Relaxed structures from a DFT study of SiMe3(NMe2) adsorbed on Si0.5Ge0.5(100)-(2×1), with one H on each dimer atom

They can include metastable forms and reference structures, such as a clean host or a free molecule. Learned potentials proposed many of the starting structures, and made any amorphous part.

A slab (C5Ge28H39NSi29), relaxed in r2SCAN+rVV10 with the first 32 atoms held:
102
Lattice="11.0667 0 0 0 11.0667 0 0 0 32" pbc="T T F"
H 3.598 0.842 5.015
H 9.121 0.841 5.006
H 4.704 1.916 5.021
H 10.257 1.954 5.036
H 0.807 3.582 5.037
H 6.372 3.599 5.017
H 1.93 4.685 5.029
H 7.483 4.721 5.046
H 9.133 6.326 5.044
H 3.584 6.371 5
H 4.724 7.489 5.036
H 10.237 7.505 5.044
H 0.831 9.102 5.049
H 6.342 9.119 5.042
H 1.928 10.234 5.017
H 7.467 10.225 5.018
Ge 2.767 0 5.959
Ge 8.3 0 5.959
Si 0 2.767 5.959
Ge 5.533 2.767 5.959
Ge 2.767 5.533 5.959
Si 8.3 5.533 5.959
Si 0 8.3 5.959
Si 5.533 8.3 5.959
Si 1.383 1.383 7.343
Ge 6.917 1.383 7.343
Si 4.15 4.15 7.343
Ge 9.683 4.15 7.343
Si 1.383 6.917 7.343
Si 6.917 6.917 7.343
Ge 4.15 9.683 7.343
Ge 9.683 9.683 7.343
Si 2.725 2.807 8.676
Si 0.051 5.512 8.702
Ge 5.533 5.534 8.721
Ge 2.754 8.277 8.74
Si 8.258 8.303 8.69
Si 5.549 11.048 8.715
Ge 11.064 0.045 8.761
Ge 8.333 2.74 8.785
Ge 4.119 1.384 9.987
Ge 9.667 6.899 9.986
Si 1.367 4.129 10.137
Si 6.935 4.163 10.057
Si 1.396 9.699 10.053
Si 9.714 1.399 10.229
Ge 4.162 6.92 10.221
Ge 6.905 9.668 10.17
Ge 5.539 2.777 11.364
Si 8.281 5.542 11.355
Ge 11.056 8.322 11.364
Si 2.767 11.054 11.353
Si 0.035 2.764 11.579
Ge 2.73 5.493 11.617
Si 5.535 8.308 11.64
Ge 8.339 11.062 11.636
Si 1.459 1.287 12.814
Si 6.988 6.838 12.837
Si 4.08 9.778 12.839
Ge 6.827 1.439 12.937
Ge 4.224 4.072 12.944
Ge 9.63 4.237 12.854
Ge 1.289 6.987 12.935
Si 9.78 9.609 12.907
Si 4.985 0.466 14.11
Ge 3.246 2.181 14.142
Si 6.063 5.08 14.107
Si 10.518 6.055 14.131
Ge 8.793 7.786 14.114
Ge 2.264 8.882 14.129
Si 0.507 10.595 14.066
Ge 7.774 3.327 14.165
H 5.335 0.052 15.502
H 5.729 5.511 15.496
H 10.84 5.665 15.535
H 8.369 8.154 15.545
H 0.155 11.004 15.459
H 2.822 2.547 15.576
H 8.183 2.99 15.61
H 2.661 8.552 15.577
H 2.837 5.176 15.828
H 0.459 2.408 16.45
H 5.1 3.009 16.787
C 2.842 5.493 16.875
H 3.606 6.268 16.982
H 2.175 0.747 17.108
H 0.539 4.032 17.142
H 1.879 5.963 17.086
C 0.737 2.98 17.349
N 2.13 2.77 17.679
C 4.968 3.461 17.774
H 5.665 4.299 17.849
C 2.423 1.385 17.97
Si 3.218 4.072 18.034
H 3.482 1.248 18.186
H 0.067 2.66 18.159
H 5.269 2.725 18.523
H 1.846 1.011 18.828
C 3.057 4.691 19.795
H 2.046 5.054 19.994
H 3.749 5.513 19.996
H 3.269 3.896 20.515

A slab (C5Ge28H39NSi29), relaxed in r2SCAN+rVV10 with the first 32 atoms held:
102
Lattice="11.0667 0 0 0 11.0667 0 0 0 32" pbc="T T F"
H 3.598 0.842 5.015
H 9.121 0.841 5.006
H 4.704 1.916 5.021
H 10.257 1.954 5.036
H 0.807 3.582 5.037
H 6.372 3.599 5.017
H 1.93 4.685 5.029
H 7.483 4.721 5.046
H 9.133 6.326 5.044
H 3.584 6.371 5
H 4.724 7.489 5.036
H 10.237 7.505 5.044
H 0.831 9.102 5.049
H 6.342 9.119 5.042
H 1.928 10.234 5.017
H 7.467 10.225 5.018
Ge 2.767 0 5.959
Ge 8.3 0 5.959
Si 0 2.767 5.959
Ge 5.533 2.767 5.959
Ge 2.767 5.533 5.959
Si 8.3 5.533 5.959
Si 0 8.3 5.959
Si 5.533 8.3 5.959
Si 1.383 1.383 7.343
Ge 6.917 1.383 7.343
Si 4.15 4.15 7.343
Ge 9.683 4.15 7.343
Si 1.383 6.917 7.343
Si 6.917 6.917 7.343
Ge 4.15 9.683 7.343
Ge 9.683 9.683 7.343
Si 2.725 2.806 8.676
Si 0.05 5.513 8.703
Ge 5.534 5.532 8.721
Ge 2.755 8.277 8.74
Si 8.259 8.303 8.69
Si 5.551 11.046 8.714
Ge 11.065 0.045 8.761
Ge 8.334 2.738 8.785
Ge 4.122 1.383 9.984
Ge 9.666 6.9 9.988
Si 1.367 4.128 10.135
Si 6.935 4.159 10.057
Si 1.399 9.701 10.053
Si 9.715 1.398 10.229
Ge 4.163 6.92 10.22
Ge 6.907 9.668 10.171
Ge 5.54 2.771 11.366
Si 8.279 5.539 11.353
Ge 11.058 8.326 11.361
Si 2.773 11.055 11.353
Si 0.035 2.765 11.579
Ge 2.729 5.494 11.613
Si 5.538 8.305 11.64
Ge 8.343 11.059 11.639
Si 1.461 1.286 12.813
Si 6.992 6.837 12.836
Si 4.082 9.774 12.84
Ge 6.833 1.437 12.942
Ge 4.227 4.076 12.941
Ge 9.632 4.238 12.852
Ge 1.287 6.987 12.928
Si 9.781 9.603 12.91
Si 4.992 0.458 14.112
Ge 3.256 2.179 14.139
Si 6.063 5.079 14.107
Si 10.517 6.058 14.129
Ge 8.789 7.785 14.116
Ge 2.265 8.877 14.127
Si 0.511 10.595 14.064
Ge 7.777 3.329 14.166
H 5.332 0.047 15.507
H 5.71 5.488 15.5
H 10.857 5.66 15.528
H 8.371 8.169 15.546
H 0.181 11.028 15.453
H 2.827 2.52 15.576
H 8.183 2.997 15.612
H 2.663 8.541 15.575
H 8.476 10.747 15.901
H 6.055 7.984 16.549
H 10.738 8.509 16.713
H 7.786 6.288 17.003
C 8.508 11.02 16.96
H 9.275 0.724 17.078
H 7.551 0.416 17.215
H 6.191 9.573 17.31
C 6.391 8.511 17.455
N 7.799 8.274 17.691
C 10.643 8.934 17.716
H 0.286 9.762 17.789
C 8.097 6.873 17.882
H 9.167 6.715 18.018
Si 8.911 9.554 18.053
H 5.767 8.157 18.289
H 10.961 8.173 18.433
H 7.573 6.452 18.753
C 8.811 10.114 19.839
H 9.509 10.931 20.042
H 7.808 10.47 20.084
H 9.048 9.297 20.525

A slab (C5Ge28H39NSi29), relaxed in r2SCAN+rVV10 with the first 32 atoms held:
102
Lattice="11.0667 0 0 0 11.0667 0 0 0 32" pbc="T T F"
H 3.598 0.842 5.015
H 9.121 0.841 5.006
H 4.704 1.916 5.021
H 10.257 1.954 5.036
H 0.807 3.582 5.037
H 6.372 3.599 5.017
H 1.93 4.685 5.029
H 7.483 4.721 5.046
H 9.133 6.326 5.044
H 3.584 6.371 5
H 4.724 7.489 5.036
H 10.237 7.505 5.044
H 0.831 9.102 5.049
H 6.342 9.119 5.042
H 1.928 10.234 5.017
H 7.467 10.225 5.018
Ge 2.767 0 5.959
Ge 8.3 0 5.959
Si 0 2.767 5.959
Ge 5.533 2.767 5.959
Ge 2.767 5.533 5.959
Si 8.3 5.533 5.959
Si 0 8.3 5.959
Si 5.533 8.3 5.959
Si 1.383 1.383 7.343
Ge 6.917 1.383 7.343
Si 4.15 4.15 7.343
Ge 9.683 4.15 7.343
Si 1.383 6.917 7.343
Si 6.917 6.917 7.343
Ge 4.15 9.683 7.343
Ge 9.683 9.683 7.343
Si 2.724 2.806 8.676
Si 0.049 5.513 8.703
Ge 5.533 5.533 8.721
Ge 2.755 8.278 8.739
Si 8.258 8.303 8.69
Si 5.55 11.046 8.714
Ge 11.065 0.045 8.76
Ge 8.333 2.739 8.785
Ge 4.119 1.382 9.985
Ge 9.665 6.899 9.989
Si 1.366 4.128 10.135
Si 6.934 4.161 10.057
Si 1.399 9.701 10.053
Si 9.714 1.398 10.229
Ge 4.162 6.92 10.22
Ge 6.904 9.666 10.171
Ge 5.537 2.773 11.363
Si 8.277 5.539 11.356
Ge 11.056 8.327 11.358
Si 2.77 11.054 11.356
Si 0.033 2.765 11.579
Ge 2.727 5.495 11.613
Si 5.535 8.305 11.643
Ge 8.34 11.059 11.636
Si 1.456 1.286 12.816
Si 6.99 6.837 12.84
Si 4.079 9.773 12.845
Ge 6.829 1.437 12.936
Ge 4.226 4.077 12.939
Ge 9.63 4.238 12.854
Ge 1.283 6.988 12.927
Si 9.78 9.605 12.906
Si 4.988 0.463 14.108
Ge 3.253 2.183 14.137
Si 6.061 5.076 14.109
Si 10.514 6.059 14.13
Ge 8.791 7.789 14.113
Ge 2.259 8.877 14.13
Si 0.505 10.594 14.067
Ge 7.775 3.325 14.164
H 5.328 0.064 15.505
H 5.704 5.478 15.5
H 10.853 5.663 15.53
H 8.354 8.161 15.54
H 0.166 11.018 15.459
H 2.828 2.524 15.575
H 8.18 2.983 15.609
H 2.651 8.539 15.578
H 5.82 8.215 15.994
H 8.588 10.548 16.198
H 10.306 8.85 16.8
H 8.074 5.983 16.929
C 5.584 8.252 17.061
H 7.067 10.565 17.099
C 8.134 10.357 17.183
H 4.828 7.487 17.258
H 5.121 9.22 17.267
N 8.366 8.992 17.601
C 9.771 8.692 17.75
H 8.568 0.015 17.887
C 7.678 6.172 17.93
H 9.919 7.652 18.041
H 6.84 5.487 18.086
Si 7.092 7.938 18.125
H 10.252 9.332 18.503
H 8.45 5.905 18.654
C 6.613 8.218 19.915
H 6.277 9.245 20.076
H 5.801 7.553 20.221
H 7.459 8.038 20.583
